Relaxed crystal structures

Co2GaAl (P4/mmm), relaxed in r2SCAN:
{"group": "P4/mmm", "cell": {"a": 2.868, "c": 5.591}, "sites": [["Co", "2g", 0, 0, 0.2491], ["Ga", "1c", 0.5, 0.5, 0], ["Al", "1d", 0.5, 0.5, 0.5]]}
